Relaxed structures: PbZr0.25Ti0.75O3/KNbO3 on Ba0.5Pb0.5TiO3(001)

Each layer is strained to the substrate's lattice, and an alloy is one ordered cell. In a superlattice, the layers' middles were held while the interfaces relaxed.

Bulk PbZr0.25Ti0.75O3, strained in its (001) plane, started from a⁻a⁻c⁻ tilts (PbZr0.25Ti0.75O3), relaxed in r2SCAN:
{"group": "P-1", "cell": {"a": 5.606, "b": 5.606, "c": 8.036, "alpha": 90.04, "beta": 90.17, "gamma": 90.0}, "sites": [["O", "2i", 0.0139, 0.9808, 0.741], ["O", "2i", 0.2157, 0.6984, 0.0139], ["O", "2i", 0.2415, 0.259, 0.5024], ["O", "2i", 0.2585, 0.758, 0.4859], ["O", "2i", 0.3022, 0.215, 0.9967], ["O", "2i", 0.4857, 0.5193, 0.7476], ["Pb", "2i", 0.0054, 0.5016, 0.7409], ["Pb", "2i", 0.4987, 0.9948, 0.7426], ["Ti", "1b", 0, 0, 0.5], ["Ti", "1e", 0.5, 0.5, 0], ["Ti", "1h", 0.5, 0.5, 0.5], ["Zr", "1a", 0, 0, 0]]}

A superlattice of the two layers (11 K, 11 Nb, 72 O, 13 Pb, 10 Ti and 3 Zr atoms), relaxed in r2SCAN:
120
Lattice="5.606 0 0 0 5.606 0 -0.0195 -0.0787 48.164" pbc="T T T"
Ti 2.797 2.941 0.018
Nb 5.602 0.106 0.057
K 2.817 0.025 1.978
K 0.018 2.832 1.976
O 2.79 2.813 1.994
O 5.596 5.592 1.983
Nb 0.088 0.009 4.043
O 1.358 1.408 3.993
O 4.17 1.395 3.991
Nb 2.894 2.813 3.956
O 1.359 4.204 4.002
O 4.169 4.22 3.998
K 2.822 0.003 6.014
O 5.595 0.003 6.005
K 0.016 2.806 6.014
O 2.794 2.802 6.013
Nb 0 0 8.017
O 1.401 1.402 8.016
O 4.204 1.401 8.018
Nb 2.803 2.803 8.017
O 1.402 4.205 8.016
O 4.205 4.204 8.018
O 0.001 0 10.021
K 2.803 0 10.021
K 0 2.803 10.021
O 2.802 2.803 10.021
Nb 0 0 12.025
O 1.401 1.402 12.026
O 4.204 1.401 12.024
Nb 2.803 2.803 12.025
O 1.402 4.205 12.026
O 4.205 4.204 12.024
O -0.001 0 14.029
K 2.803 0 14.029
K 0 2.803 14.029
O 2.804 2.803 14.029
Nb 5.52 -0.002 16.004
O 1.43 1.388 16.024
O 4.24 1.404 16.031
O 1.431 4.214 16.024
O 4.24 4.196 16.028
Nb 2.713 2.802 16.053
O 0.006 -0.012 18.027
K 2.803 0.002 18.017
O 2.791 2.798 18.018
K 5.598 2.801 18.021
Nb 0.081 0.017 19.985
O 1.373 1.389 20.039
O 4.153 1.367 19.995
O 1.364 4.177 20.048
O 4.169 4.2 20.008
Nb 2.883 2.834 20.075
O 5.475 -0.005 21.974
O 2.845 2.709 22.019
K 0.047 2.819 22.071
Pb 2.904 0.164 22.18
O 1.621 4.265 24.003
Zr 0.028 0.01 24.056
O 3.981 1.21 24.095
O 1.367 1.508 24.097
Ti 2.807 2.856 24.137
O 4.34 3.941 24.158
Pb 2.778 0.225 26.121
O 2.795 2.704 26.109
Pb 5.52 2.971 26.149
O 0.066 5.431 26.159
O 4.205 1.298 28.019
Ti -0.002 0.1 28.076
O 1.429 1.294 28.111
Ti 2.782 2.904 28.108
O 4.226 4.08 28.062
O 1.404 4.097 28.161
Pb 2.812 0.145 30.033
Pb 5.548 2.928 30.038
O 5.506 5.505 30.013
O 2.906 2.651 30.077
O 1.684 4.367 31.981
Zr -0.008 -0.03 32.092
O 1.197 1.664 32.069
Ti 2.795 2.773 32.092
O 4.394 3.881 32.114
O 3.907 1.178 32.202
O 2.689 2.849 34.12
Pb 0.021 2.773 34.161
O 0.095 5.489 34.173
Pb 2.786 5.539 34.174
O 4.239 1.408 35.997
Ti -0.011 -0.042 36.11
O 1.442 1.311 36.126
Ti 2.792 2.761 36.11
O 4.143 4.21 36.094
O 1.346 4.114 36.223
Pb 2.799 -0.018 38.046
O 5.49 0.032 38.046
O 2.896 2.672 38.099
Pb 5.564 2.748 38.059
O 1.65 4.282 40.037
Zr 5.586 -0.03 40.141
O 1.24 1.576 40.117
Ti 2.781 2.781 40.112
O 4.402 3.826 40.135
O 3.903 1.121 40.183
Pb 2.784 0.197 42.208
O 2.801 2.661 42.174
Pb 5.494 2.918 42.226
O -0.013 5.401 42.235
O 4.158 1.225 44.149
Ti 5.584 0.051 44.187
O 1.387 1.249 44.177
Ti 2.757 2.876 44.175
O 4.211 4.026 44.18
O 1.366 4.054 44.207
Pb 2.776 0.198 46.134
O 2.799 2.611 46.149
Pb 5.553 2.967 46.143
O 5.568 5.426 46.148
O 1.396 1.269 48.112
O 4.166 1.274 48.12
O 1.373 4.06 48.099
O 4.183 4.059 48.108
